Relaxed structures from a DFT study of interstitial H in a stack of monoclinic HfO2(010) between TiN(001) electrodes with 7.5 more O per nm²

They can include metastable forms and reference structures, such as a clean host or a free molecule. Learned potentials proposed many of the starting structures, and made any amorphous part.

A periodic cell (HHf56N60O128Ti60), relaxed in r2SCAN:
305
Lattice="10.59 0 0 3.6134 10.0883 0 0.1705 -0.6816 30.7804" pbc="T T T"
Ti 1.569 4.253 0.048
Ti 12.747 8.498 0.05
Ti 3.886 5.984 0.061
Ti 3.286 1.731 0.174
N 10.088 4.842 0.221
N 8.291 7.243 0.165
N 9.577 0.386 0.343
N 1.217 2.176 0.325
N 7.576 3.106 0.34
N 3.585 3.866 0.305
N 5.948 5.494 0.251
N 12.429 6.389 0.269
N 4.257 7.991 0.348
N 10.703 8.901 0.262
N 5.301 1.441 0.359
N 6.579 9.713 0.354
Ti 10.019 4.734 2.148
Ti 8.316 7.237 2.109
Ti 7.691 3.027 2.246
Ti 9.451 0.511 2.296
N 7.39 0.927 2.259
Ti 5.339 1.348 2.342
Ti 1.173 2.19 2.327
N 12.093 4.293 2.28
N 8.014 5.156 2.305
Ti 5.976 5.553 2.288
N 3.896 5.962 2.316
Ti 12.405 6.388 2.321
N 12.741 8.482 2.331
Ti 10.655 8.917 2.272
Ti 6.596 9.69 2.336
N 0.922 0.061 2.369
N 3.262 1.759 2.353
N 9.735 2.625 2.395
N 5.632 3.459 2.394
Ti 3.61 3.873 2.37
N 10.348 6.814 2.386
N 6.291 7.623 2.389
Ti 4.237 8.053 2.372
N 8.634 9.312 2.366
Ti 12.073 4.305 4.438
Ti 0.897 0.082 4.487
N 9.435 0.507 4.462
Ti 7.383 0.924 4.47
N 5.33 1.342 4.476
Ti 3.275 1.763 4.459
N 1.205 2.19 4.464
Ti 9.731 2.642 4.465
N 7.695 3.041 4.488
Ti 5.66 3.461 4.495
N 3.573 3.868 4.475
N 10.052 4.716 4.456
Ti 8.03 5.126 4.49
N 5.969 5.54 4.476
Ti 3.891 5.965 4.487
N 12.408 6.396 4.478
Ti 10.352 6.806 4.462
N 8.326 7.22 4.5
Ti 6.301 7.626 4.518
N 4.211 8.066 4.48
Ti 12.713 8.482 4.455
N 10.682 8.899 4.464
Ti 8.652 9.291 4.485
N 6.583 9.744 4.483
N 0.913 0.085 6.591
Ti 9.418 0.501 6.617
Ti 5.316 1.342 6.615
N 3.26 1.774 6.585
Ti 1.199 2.234 6.607
N 9.746 2.621 6.591
N 5.638 3.45 6.621
Ti 3.546 3.875 6.594
N 12.087 4.31 6.571
N 8.031 5.128 6.585
Ti 5.977 5.541 6.634
Ti 4.173 8.069 6.581
N 12.734 8.493 6.569
N 8.637 9.318 6.566
Ti 6.62 9.742 6.605
N 7.378 0.927 6.671
Ti 7.724 3.017 6.671
N 3.889 5.97 6.652
Ti 12.395 6.396 6.68
N 10.358 6.787 6.665
N 6.28 7.641 6.666
Ti 10.683 8.921 6.677
Ti 8.357 7.206 6.775
Ti 10.063 4.696 6.861
N 9.464 0.423 8.591
N 5.244 1.408 8.594
N 1.228 2.174 8.589
N 3.549 3.917 8.61
N 4.202 8.069 8.645
N 10.688 8.883 8.635
N 6.592 9.737 8.627
N 7.679 3.029 8.693
N 5.956 5.534 8.683
N 12.431 6.525 8.676
N 8.289 7.221 8.741
Ti 0.9 0.111 8.771
N 10.071 4.668 8.781
Ti 3.913 5.954 8.842
Ti 5.612 3.425 8.898
Ti 6.242 7.694 8.892
Ti 7.407 0.875 9.038
Ti 3.257 1.782 9.182
Ti 10.36 6.91 9.272
Ti 12.785 8.441 9.256
Ti 9.652 2.568 9.463
Ti 1.594 3.998 9.451
Ti 8.482 9.635 9.506
Ti 7.99 5.054 9.566
O 1.048 0.377 10.527
O 6.388 0.384 10.53
O 8.606 1.273 10.616
O 3.803 0.754 10.743
O 2.74 2.972 10.666
O 5.551 3.294 10.682
O 10.88 3.035 10.796
O 3.945 5.866 10.834
O 9.33 6.167 10.843
O 11.326 7.817 10.795
O 6.071 7.914 10.821
O 11.98 5.261 10.925
O 8.607 3.716 10.976
O 13.653 8.404 11.007
O 6.914 5.508 11.076
O 8.57 8.586 11.132
Hf 10.288 4.68 11.903
Hf 4.828 9.094 11.908
Hf 5.191 4.757 11.996
Hf 12.929 6.738 12.018
Hf 10.271 9.168 12.021
Hf 7.614 7.05 12.166
Hf 3.069 1.871 12.312
Hf 8.344 2.095 12.397
O 1.541 0.733 13.045
O 6.852 0.831 13.089
O 4.49 3.207 13.274
O 11.461 5.795 13.254
O 9.78 3.291 13.418
O 3.536 5.652 13.415
O 8.823 5.734 13.436
O 6.16 5.933 13.352
O 11.712 8.325 13.359
O 6.387 8.397 13.398
O 1.907 3.18 13.489
O 7.109 3.322 13.504
O 3.72 8.208 13.452
O 9.076 8.274 13.535
O 9.448 0.805 13.589
O 4.152 0.762 13.706
Hf 5.748 1.925 14.432
Hf 11.084 1.918 14.378
Hf 10.396 6.961 14.395
Hf 4.958 6.98 14.543
Hf 12.93 9.244 14.841
Hf 3.094 4.165 14.854
Hf 8.371 4.25 14.888
Hf 7.603 9.245 14.87
O 5.692 0.134 15.613
O 0.404 0.227 15.568
O 4.729 5.285 15.678
O 9.987 5.414 15.741
O 11.486 7.906 15.924
O 1.658 2.821 15.982
O 4.315 2.798 15.95
O 6.953 2.819 15.984
O 9.605 2.892 15.978
O 3.52 7.871 16.041
O 6.189 7.889 15.982
O 8.884 7.643 16.127
O 12.69 5.323 16.227
H 9.252 6.679 16.202
O 3.043 0.23 16.348
O 8.362 0.258 16.329
O 7.392 5.333 16.31
Hf 5.734 4.196 17.048
Hf 11.046 4.206 17.052
Hf 4.917 9.278 17.057
Hf 10.29 9.283 17.093
Hf 3.047 1.95 17.473
Hf 8.364 1.976 17.472
Hf 12.818 6.986 17.481
Hf 7.413 6.985 17.605
O 1.328 0.904 18.161
O 6.652 0.903 18.176
O 5.779 5.911 18.241
O 11.103 5.939 18.187
O 4.472 3.331 18.505
O 9.776 3.342 18.52
O 3.639 8.388 18.547
O 8.926 8.402 18.544
O 1.828 3.355 18.596
O 7.13 3.351 18.607
O 6.26 8.397 18.636
O 11.605 8.381 18.594
O 3.148 5.922 18.933
O 3.972 0.899 18.965
O 9.269 0.899 18.96
O 8.446 5.926 18.957
Hf 5.697 1.96 19.649
Hf 10.989 1.954 19.647
Hf 4.83 7.015 19.685
Hf 10.16 7.004 19.651
Hf 3.097 4.213 20.085
Hf 8.393 4.206 20.098
Hf 7.575 9.276 20.097
Hf 12.865 9.271 20.089
O 0.393 0.226 20.755
O 5.684 0.24 20.765
O 4.791 5.297 20.808
O 10.106 5.289 20.784
O 1.673 2.829 21.118
O 6.962 2.834 21.128
O 6.136 7.87 21.128
O 11.432 7.874 21.113
O 4.321 2.829 21.171
O 9.613 2.82 21.171
O 3.49 7.885 21.221
O 8.791 7.884 21.2
O 7.449 5.293 21.525
O 12.748 5.29 21.52
O 3.031 0.234 21.564
O 8.324 0.235 21.556
Hf 5.755 4.228 22.24
Hf 11.047 4.212 22.225
Hf 4.927 9.267 22.265
Hf 10.221 9.266 22.258
Hf 3.057 1.95 22.673
Hf 8.342 1.943 22.684
Hf 7.529 7.018 22.678
Hf 12.822 6.996 22.688
O 1.326 0.893 23.373
O 6.618 0.887 23.396
O 11.167 5.883 23.439
O 5.871 5.899 23.469
O 9.769 3.347 23.668
O 4.48 3.35 23.684
O 6.323 8.405 23.734
O 8.965 8.398 23.736
O 11.613 8.385 23.749
O 1.82 3.327 23.757
O 7.106 3.325 23.766
O 3.671 8.398 23.777
O 8.557 5.92 24.024
O 9.255 0.89 24.142
O 3.248 5.925 24.059
O 3.973 0.916 24.151
Hf 10.961 1.966 24.839
Hf 10.197 7.003 24.823
Hf 5.67 1.974 24.872
Hf 4.902 7.031 24.856
Hf 3.045 4.224 25.184
Hf 8.318 4.262 25.183
Hf 7.529 9.299 25.314
Hf 12.846 9.267 25.323
O 10.824 0.334 26.048
O 5.551 0.319 26.114
O 9.532 2.949 26.224
O 11.484 7.885 26.243
O 6.131 8 26.215
O 1.617 2.805 26.33
O 6.892 2.881 26.332
O 4.291 3.001 26.278
O 4.493 5.545 26.29
O 9.816 5.492 26.262
O 8.818 7.938 26.301
O 12.46 5.262 26.407
O 7.192 5.352 26.417
O 3.537 7.969 26.454
O 8.138 0.286 26.692
O 2.872 0.378 26.673
Hf 10.246 9.119 27.341
Hf 4.979 9.287 27.365
Hf 10.975 4.166 27.538
Hf 5.697 4.425 27.614
Hf 8.3 2.075 27.686
Hf 2.804 6.462 27.745
Hf 3.161 2.119 27.807
Hf 8.291 6.513 27.758
O 10.018 2.629 28.613
O 4.918 2.82 28.718
O 11.657 5.708 28.655
O 6.592 5.93 28.726
O 9.947 7.495 28.747
O 0.61 0.312 28.946
O 1.917 3.299 28.912
O 7.246 3.411 28.918
O 9.236 5.048 28.858
O 4.043 5.357 28.9
O 7.667 8.14 28.91
O 12.996 7.933 29.047
O 6.304 -0.151 29.119
O 5.24 8.186 29.051
O 3.298 0.756 29.203
O 8.516 0.799 29.242
Ti 10.227 1.409 30.049
Ti 10.572 6.137 30.155
Ti 8.878 8.618 30.23
Ti 6.416 7.091 30.264
Ti 8.19 4.35 30.434
Ti 5.757 2.837 30.475
Ti 4.803 9.296 30.565
Ti 7.465 0.306 30.707

A periodic cell (HHf56N60O128Ti60), relaxed in r2SCAN:
305
Lattice="10.59 0 0 3.6134 10.0883 0 0.1705 -0.6816 30.7804" pbc="T T T"
Ti 1.575 4.243 0.047
Ti 12.756 8.489 0.047
Ti 3.89 5.974 0.057
Ti 3.293 1.723 0.172
N 10.094 4.833 0.219
N 5.953 5.486 0.247
N 8.296 7.234 0.161
N 9.584 0.375 0.342
N 1.224 2.166 0.322
N 7.578 3.096 0.336
N 3.591 3.856 0.303
N 12.435 6.378 0.266
N 4.261 7.98 0.346
N 10.709 8.892 0.26
N 5.306 1.43 0.357
N 6.586 9.701 0.352
Ti 10.024 4.723 2.145
Ti 8.321 7.227 2.107
Ti 7.695 3.017 2.24
Ti 9.454 0.499 2.297
N 7.394 0.915 2.256
Ti 5.346 1.337 2.34
Ti 1.177 2.179 2.321
N 12.097 4.282 2.274
N 8.018 5.146 2.298
Ti 5.981 5.543 2.286
N 3.901 5.952 2.312
Ti 12.408 6.38 2.318
N 12.744 8.471 2.327
Ti 10.659 8.907 2.262
Ti 6.599 9.682 2.332
N 0.928 0.05 2.364
N 3.267 1.748 2.35
N 9.739 2.615 2.39
N 5.637 3.448 2.389
Ti 3.613 3.863 2.369
N 10.353 6.805 2.379
N 6.296 7.614 2.387
Ti 4.246 8.042 2.37
N 8.64 9.301 2.365
Ti 12.075 4.295 4.431
Ti 0.901 0.074 4.484
N 9.439 0.496 4.458
Ti 7.386 0.912 4.47
N 5.333 1.331 4.48
Ti 3.28 1.754 4.456
N 1.207 2.181 4.457
Ti 9.73 2.631 4.458
N 7.698 3.029 4.483
Ti 5.666 3.447 4.49
N 3.577 3.858 4.467
N 10.055 4.706 4.451
Ti 8.034 5.116 4.484
N 5.973 5.53 4.47
Ti 3.897 5.957 4.483
N 12.412 6.386 4.473
Ti 10.352 6.8 4.46
N 8.331 7.209 4.491
Ti 6.309 7.618 4.518
N 4.216 8.057 4.474
Ti 12.718 8.473 4.452
N 10.687 8.887 4.462
Ti 8.656 9.283 4.483
N 6.588 9.734 4.482
N 0.916 0.079 6.587
Ti 9.42 0.491 6.604
Ti 5.323 1.328 6.629
N 3.258 1.772 6.581
Ti 1.195 2.231 6.597
N 9.746 2.613 6.58
N 5.641 3.442 6.616
Ti 3.55 3.865 6.573
N 12.088 4.302 6.566
N 8.033 5.111 6.568
Ti 5.979 5.53 6.623
N 3.891 5.962 6.645
N 10.365 6.772 6.641
Ti 4.18 8.061 6.57
N 12.743 8.474 6.561
N 8.646 9.3 6.557
Ti 6.624 9.74 6.613
N 7.378 0.91 6.682
Ti 7.726 3.007 6.676
Ti 12.397 6.381 6.658
N 6.287 7.634 6.671
Ti 10.688 8.898 6.699
Ti 10.063 4.689 6.842
Ti 8.365 7.191 6.793
N 9.466 0.411 8.584
N 5.215 1.435 8.598
N 1.214 2.2 8.583
N 3.54 3.922 8.596
N 4.206 8.064 8.636
N 10.78 8.824 8.63
N 6.576 9.752 8.62
N 7.676 3.022 8.681
N 5.951 5.534 8.678
N 12.427 6.468 8.695
N 8.29 7.1 8.725
Ti 0.898 0.114 8.759
N 10.081 4.671 8.776
Ti 3.897 5.936 8.827
Ti 5.629 3.421 8.892
Ti 6.218 7.674 8.864
Ti 7.448 0.849 9.028
Ti 3.188 1.901 9.153
Ti 12.816 8.431 9.23
Ti 10.385 6.904 9.313
Ti 12.138 4.085 9.423
Ti 9.657 2.603 9.468
Ti 7.975 5.117 9.547
Ti 8.359 9.792 9.624
O 1.046 0.396 10.517
O 6.412 0.363 10.51
O 8.624 1.294 10.601
O 2.715 3.034 10.661
O 5.554 3.289 10.68
O 3.759 0.825 10.759
O 10.869 3.071 10.798
O 3.902 5.857 10.837
O 6.035 7.937 10.816
O 11.938 5.286 10.942
O 9.3 6.19 10.858
O 11.299 7.838 10.889
O 8.591 3.742 10.972
O 13.639 8.402 10.991
O 6.886 5.522 11.062
O 8.529 8.613 11.1
Hf 10.251 4.71 11.924
Hf 4.796 9.123 11.904
Hf 5.168 4.762 11.974
Hf 12.902 6.735 12.018
Hf 10.222 9.172 12.058
Hf 7.536 7.089 12.155
Hf 3.011 1.939 12.335
Hf 8.302 2.143 12.358
O 1.496 0.782 13.04
O 6.818 0.881 13.04
O 11.353 5.923 13.236
O 4.439 3.259 13.273
O 6.078 5.986 13.312
O 9.743 3.306 13.414
O 3.459 5.685 13.448
O 3.634 8.232 13.423
O 6.296 8.437 13.4
O 1.857 3.249 13.5
O 7.069 3.364 13.486
O 8.721 5.726 13.457
O 8.937 8.271 13.471
O 9.433 0.843 13.558
O 11.511 8.422 13.619
O 4.128 0.801 13.667
Hf 5.711 1.961 14.399
Hf 11.065 1.967 14.387
Hf 10.151 6.932 14.442
Hf 4.89 7.006 14.531
Hf 12.944 9.337 14.776
Hf 3.083 4.195 14.886
Hf 8.361 4.199 14.912
Hf 7.554 9.263 14.883
O 5.667 0.248 15.587
O 0.413 0.258 15.561
O 4.732 5.307 15.671
O 10.021 5.279 15.684
O 1.662 2.817 15.985
O 4.312 2.827 15.959
O 6.962 2.811 15.974
O 9.6 2.789 15.978
O 3.405 7.908 16.029
O 6.095 7.898 15.974
O 8.723 7.888 16.041
O 11.23 7.603 16.189
O 8.305 0.115 16.327
O 2.14 5.301 16.308
O 7.398 5.327 16.289
O 3.029 0.245 16.365
H 10.794 6.88 16.723
Hf 5.745 4.212 17.045
Hf 11.046 4.171 17.055
Hf 4.907 9.291 17.061
Hf 10.15 9.318 17.069
Hf 8.357 1.923 17.471
Hf 3.059 1.959 17.486
Hf 7.499 7.003 17.507
Hf 12.903 6.978 17.557
O 1.339 0.906 18.174
O 6.632 0.899 18.176
O 5.807 5.919 18.211
O 11.097 5.934 18.166
O 4.49 3.335 18.516
O 9.776 3.314 18.51
O 1.839 3.349 18.617
O 7.151 3.327 18.595
O 3.692 8.365 18.562
O 6.313 8.391 18.609
O 8.963 8.387 18.557
O 11.634 8.359 18.625
O 9.283 0.866 18.943
O 8.464 5.931 18.934
O 3.987 0.896 18.965
O 3.18 5.908 18.981
Hf 10.995 1.946 19.658
Hf 5.707 1.963 19.662
Hf 4.905 6.993 19.679
Hf 10.181 7.006 19.665
Hf 3.119 4.191 20.106
Hf 8.407 4.216 20.077
Hf 12.878 9.25 20.102
Hf 7.586 9.264 20.09
O 0.404 0.222 20.763
O 5.7 0.232 20.763
O 4.832 5.276 20.807
O 10.134 5.275 20.769
O 1.686 2.815 21.128
O 6.978 2.834 21.125
O 6.164 7.864 21.126
O 11.451 7.859 21.139
O 4.338 2.813 21.182
O 9.623 2.818 21.163
O 3.517 7.871 21.225
O 8.812 7.876 21.199
O 2.185 5.274 21.535
O 7.477 5.289 21.526
O 3.045 0.223 21.56
O 8.337 0.228 21.552
Hf 5.781 4.219 22.249
Hf 11.064 4.206 22.227
Hf 4.943 9.255 22.264
Hf 10.236 9.262 22.261
Hf 3.071 1.934 22.68
Hf 8.361 1.938 22.68
Hf 7.553 7.011 22.682
Hf 12.845 6.991 22.692
O 1.345 0.879 23.379
O 6.636 0.883 23.394
O 11.185 5.874 23.441
O 5.895 5.891 23.472
O 4.499 3.341 23.687
O 9.787 3.338 23.665
O 6.342 8.396 23.733
O 8.984 8.389 23.737
O 1.837 3.315 23.761
O 7.128 3.316 23.767
O 3.69 8.39 23.78
O 11.632 8.379 23.757
O 8.579 5.911 24.026
O 9.272 0.881 24.139
O 3.27 5.916 24.062
O 3.993 0.903 24.152
Hf 10.978 1.957 24.84
Hf 10.219 6.994 24.826
Hf 5.687 1.964 24.873
Hf 4.921 7.022 24.858
Hf 3.062 4.215 25.184
Hf 8.336 4.255 25.185
Hf 7.547 9.289 25.315
Hf 12.863 9.26 25.325
O 10.841 0.326 26.05
O 5.569 0.309 26.114
O 9.548 2.939 26.223
O 11.505 7.872 26.25
O 6.15 7.99 26.216
O 1.632 2.795 26.332
O 6.908 2.871 26.331
O 4.307 2.991 26.279
O 4.508 5.536 26.29
O 9.832 5.482 26.262
O 8.837 7.928 26.301
O 7.206 5.342 26.415
O 12.475 5.251 26.406
O 3.557 7.961 26.455
O 8.155 0.277 26.693
O 2.89 0.369 26.67
Hf 10.264 9.109 27.343
Hf 4.998 9.279 27.366
Hf 10.99 4.154 27.539
Hf 5.71 4.415 27.613
Hf 8.313 2.067 27.687
Hf 2.813 6.457 27.743
Hf 3.173 2.11 27.807
Hf 8.302 6.506 27.757
O 10.029 2.619 28.614
O 4.928 2.81 28.719
O 11.667 5.7 28.653
O 6.602 5.921 28.723
O 9.955 7.486 28.747
O 0.616 0.298 28.945
O 1.927 3.29 28.91
O 7.257 3.404 28.915
O 9.245 5.039 28.856
O 4.051 5.349 28.898
O 7.674 8.133 28.906
O 13 7.926 29.045
O 5.247 8.174 29.05
O 6.31 -0.16 29.118
O 3.301 0.744 29.201
O 8.522 0.789 29.241
Ti 10.235 1.395 30.049
Ti 10.58 6.125 30.154
Ti 8.882 8.608 30.227
Ti 6.422 7.077 30.263
Ti 8.197 4.343 30.432
Ti 5.764 2.828 30.477
Ti 4.809 9.283 30.564
Ti 7.469 0.296 30.706

A periodic cell (HHf56N60O128Ti60), relaxed in HSE06:
305
Lattice="10.59 0 0 3.6134 10.0883 0 0.1705 -0.6816 30.7804" pbc="T T T"
Ti 1.626 4.256 0.083
Ti 3.915 5.948 0.108
Ti 12.741 8.463 0.084
Ti 3.289 1.739 0.206
N 10.098 4.871 0.249
N 8.299 7.263 0.187
N 1.225 2.15 0.346
N 3.591 3.85 0.323
N 5.978 5.502 0.262
N 12.435 6.387 0.291
N 10.722 8.866 0.289
N 9.609 0.358 0.366
N 5.305 1.417 0.383
N 7.553 3.111 0.37
N 4.279 7.986 0.376
N 6.566 9.698 0.383
Ti 10.002 4.736 2.121
Ti 8.334 7.24 2.113
N 7.4 0.915 2.243
Ti 9.466 0.495 2.28
Ti 5.349 1.309 2.341
Ti 1.172 2.195 2.349
Ti 7.676 2.988 2.294
N 12.097 4.283 2.276
N 8.028 5.155 2.313
Ti 5.991 5.58 2.336
N 3.911 5.944 2.308
N 12.756 8.466 2.345
Ti 10.679 8.93 2.298
N 0.932 0.048 2.387
N 3.271 1.752 2.366
N 9.75 2.609 2.401
N 5.636 3.444 2.4
Ti 3.661 3.864 2.414
Ti 12.424 6.353 2.353
N 10.356 6.79 2.412
N 6.308 7.612 2.394
Ti 4.234 8.029 2.398
N 8.64 9.305 2.389
Ti 6.604 9.657 2.364
Ti 12.061 4.269 4.423
Ti 0.899 0.09 4.483
N 9.444 0.487 4.458
Ti 7.393 0.907 4.472
N 5.343 1.33 4.484
Ti 3.299 1.729 4.462
N 1.214 2.168 4.459
Ti 9.724 2.635 4.452
N 7.707 3.036 4.482
Ti 5.684 3.436 4.491
N 3.579 3.848 4.466
N 10.065 4.696 4.454
Ti 8.044 5.109 4.485
N 5.985 5.518 4.47
Ti 3.905 5.951 4.475
N 12.416 6.387 4.473
Ti 10.356 6.795 4.459
N 8.336 7.208 4.492
Ti 6.339 7.632 4.525
N 4.231 8.056 4.477
Ti 12.716 8.473 4.454
N 10.694 8.868 4.462
Ti 8.677 9.269 4.491
N 6.596 9.737 4.484
Ti 3.577 3.874 6.545
N 8.044 5.115 6.534
Ti 4.147 8.043 6.53
N 12.764 8.461 6.547
N 8.65 9.295 6.544
N 0.926 0.064 6.576
Ti 9.435 0.509 6.602
N 3.266 1.767 6.559
Ti 1.207 2.247 6.576
N 9.76 2.6 6.557
Ti 7.722 2.974 6.644
N 5.645 3.438 6.601
N 12.093 4.294 6.554
Ti 5.978 5.551 6.589
N 3.899 5.96 6.64
Ti 12.407 6.325 6.609
N 10.372 6.749 6.631
Ti 10.724 8.918 6.647
Ti 6.642 9.709 6.593
N 7.387 0.902 6.7
Ti 5.324 1.32 6.657
N 6.304 7.622 6.67
Ti 10.066 4.664 6.832
Ti 8.402 7.168 6.819
N 9.482 0.406 8.56
N 5.186 1.452 8.577
N 1.244 2.205 8.56
N 3.534 3.916 8.569
N 4.221 8.055 8.618
N 10.843 8.795 8.578
N 6.586 9.757 8.596
Ti 0.91 0.081 8.73
N 7.68 3.037 8.656
N 5.967 5.517 8.655
N 12.421 6.41 8.681
N 8.303 7.039 8.696
N 10.095 4.641 8.758
Ti 3.894 5.952 8.821
Ti 6.188 7.644 8.844
Ti 5.657 3.44 8.857
Ti 7.496 0.789 8.976
Ti 3.154 1.965 9.111
Ti 12.854 8.392 9.183
Ti 10.444 6.916 9.252
Ti 12.135 4.145 9.42
Ti 9.653 2.624 9.481
Ti 7.994 5.132 9.53
Ti 8.297 9.844 9.661
O 6.425 0.317 10.426
O 1.048 0.365 10.476
O 8.619 1.301 10.569
O 2.703 3.039 10.633
O 5.55 3.309 10.632
O 3.747 0.853 10.743
O 10.872 3.085 10.769
O 3.897 5.875 10.8
O 9.315 6.184 10.829
O 11.3 7.808 10.811
O 6.052 7.92 10.789
O 8.608 3.733 10.957
O 11.95 5.281 10.961
O 6.909 5.517 11.032
O 13.636 8.4 10.969
O 8.524 8.619 11.085
Hf 10.25 4.716 11.922
Hf 5.159 4.782 11.917
Hf 4.801 9.099 11.866
Hf 12.862 6.786 12.047
Hf 10.247 9.155 12
Hf 7.576 7.068 12.138
Hf 3.008 1.958 12.325
Hf 8.313 2.117 12.349
O 1.495 0.766 12.99
O 6.797 0.867 12.986
O 4.453 3.268 13.242
O 11.362 5.878 13.267
O 6.094 5.971 13.269
O 9.752 3.286 13.401
O 3.474 5.694 13.425
O 3.672 8.232 13.422
O 6.348 8.42 13.382
O 11.634 8.358 13.403
O 1.863 3.218 13.501
O 7.103 3.328 13.499
O 8.749 5.736 13.471
O 9.015 8.272 13.476
O 9.394 0.815 13.585
O 4.115 0.819 13.681
Hf 11.046 1.895 14.347
Hf 5.726 1.955 14.387
Hf 4.936 7.007 14.5
Hf 10.245 6.962 14.496
Hf 3.099 4.203 14.844
Hf 12.892 9.251 14.819
Hf 8.377 4.224 14.894
Hf 7.606 9.256 14.864
O 0.399 0.21 15.536
O 5.711 0.232 15.561
O 4.741 5.304 15.639
O 10.034 5.303 15.728
O 4.319 2.836 15.942
O 1.68 2.762 15.952
O 6.965 2.837 15.977
O 9.621 2.805 15.966
O 3.495 7.877 16.021
O 6.15 7.907 15.951
O 11.453 7.867 15.969
O 8.8 7.868 16.064
O 8.339 0.223 16.336
O 2.114 5.275 16.291
O 7.403 5.336 16.296
O 3.057 0.233 16.364
Hf 11.064 4.04 16.99
Hf 5.739 4.226 17.034
Hf 4.926 9.293 17.044
Hf 10.219 9.283 17.041
H 10.359 6.222 17.296
Hf 12.856 7.021 17.442
Hf 8.334 1.942 17.468
Hf 3.07 1.951 17.465
Hf 7.479 7.022 17.499
O 10.944 5.976 18.038
O 1.328 0.923 18.149
O 6.627 0.898 18.17
O 5.77 5.948 18.186
O 4.475 3.336 18.504
O 9.771 3.316 18.495
O 3.649 8.386 18.529
O 7.128 3.346 18.608
O 1.819 3.363 18.583
O 11.595 8.323 18.618
O 6.284 8.4 18.605
O 8.939 8.41 18.558
O 3.966 0.913 18.978
O 9.261 0.886 18.967
O 3.073 5.946 18.955
O 8.436 5.961 18.951
Hf 10.979 1.942 19.655
Hf 5.698 1.961 19.656
Hf 4.85 7.009 19.658
Hf 10.106 7.075 19.742
Hf 3.1 4.218 20.084
Hf 8.395 4.229 20.071
Hf 7.556 9.285 20.085
Hf 12.859 9.262 20.094
O 10.148 5.29 20.728
O 0.388 0.22 20.753
O 5.679 0.233 20.77
O 4.807 5.287 20.773
O 1.675 2.835 21.111
O 6.966 2.843 21.129
O 6.132 7.878 21.112
O 11.423 7.893 21.149
O 4.323 2.837 21.181
O 9.615 2.847 21.168
O 3.486 7.887 21.224
O 8.787 7.886 21.203
O 7.464 5.292 21.531
O 12.765 5.28 21.547
O 3.025 0.232 21.569
O 8.329 0.241 21.568
Hf 5.758 4.225 22.243
Hf 11.056 4.216 22.231
Hf 4.926 9.262 22.273
Hf 10.225 9.296 22.293
Hf 3.057 1.946 22.684
Hf 8.35 1.956 22.693
Hf 7.517 7.009 22.696
Hf 12.824 6.996 22.705
O 1.325 0.895 23.375
O 6.626 0.906 23.406
O 11.15 5.894 23.428
O 5.857 5.906 23.457
O 4.484 3.347 23.695
O 9.777 3.34 23.676
O 6.318 8.399 23.736
O 8.961 8.392 23.741
O 1.822 3.325 23.765
O 7.111 3.335 23.774
O 3.668 8.388 23.788
O 11.612 8.386 23.767
O 3.233 5.925 24.09
O 8.541 5.923 24.052
O 3.976 0.916 24.166
O 9.251 0.896 24.168
Hf 10.189 7.002 24.842
Hf 5.672 1.981 24.898
Hf 10.966 1.958 24.86
Hf 4.89 7.022 24.874
Hf 3.05 4.215 25.212
Hf 8.326 4.255 25.214
Hf 7.533 9.301 25.329
Hf 12.848 9.269 25.347
O 5.564 0.307 26.117
O 10.844 0.314 26.057
O 11.472 7.896 26.245
O 6.126 8.001 26.21
O 1.634 2.798 26.341
O 6.921 2.863 26.34
O 9.552 2.948 26.255
O 4.306 2.991 26.299
O 4.506 5.528 26.301
O 9.825 5.485 26.276
O 8.819 7.932 26.322
O 12.478 5.246 26.452
O 7.21 5.334 26.459
O 3.537 7.953 26.483
O 8.157 0.272 26.744
O 2.887 0.359 26.712
Hf 10.25 9.112 27.369
Hf 4.993 9.263 27.389
Hf 10.993 4.151 27.575
Hf 8.319 2.07 27.725
Hf 5.71 4.424 27.661
Hf 3.18 2.111 27.843
Hf 2.822 6.44 27.796
Hf 8.322 6.496 27.793
O 10.046 2.606 28.645
O 4.931 2.816 28.749
O 11.661 5.698 28.691
O 6.617 5.935 28.757
O 9.959 7.486 28.77
O 1.933 3.294 28.934
O 7.264 3.412 28.925
O 9.25 5.036 28.903
O 4.077 5.347 28.926
O 0.628 0.276 28.975
O 7.697 8.129 28.951
O 13.02 7.905 29.094
O 5.28 8.178 29.089
O 6.335 -0.17 29.156
O 3.315 0.761 29.244
O 8.531 0.82 29.304
Ti 10.281 1.369 30.049
Ti 10.577 6.089 30.185
Ti 8.913 8.589 30.235
Ti 6.438 7.056 30.298
Ti 5.719 2.836 30.531
Ti 8.128 4.309 30.476
Ti 4.836 9.246 30.607
Ti 7.455 0.348 30.749
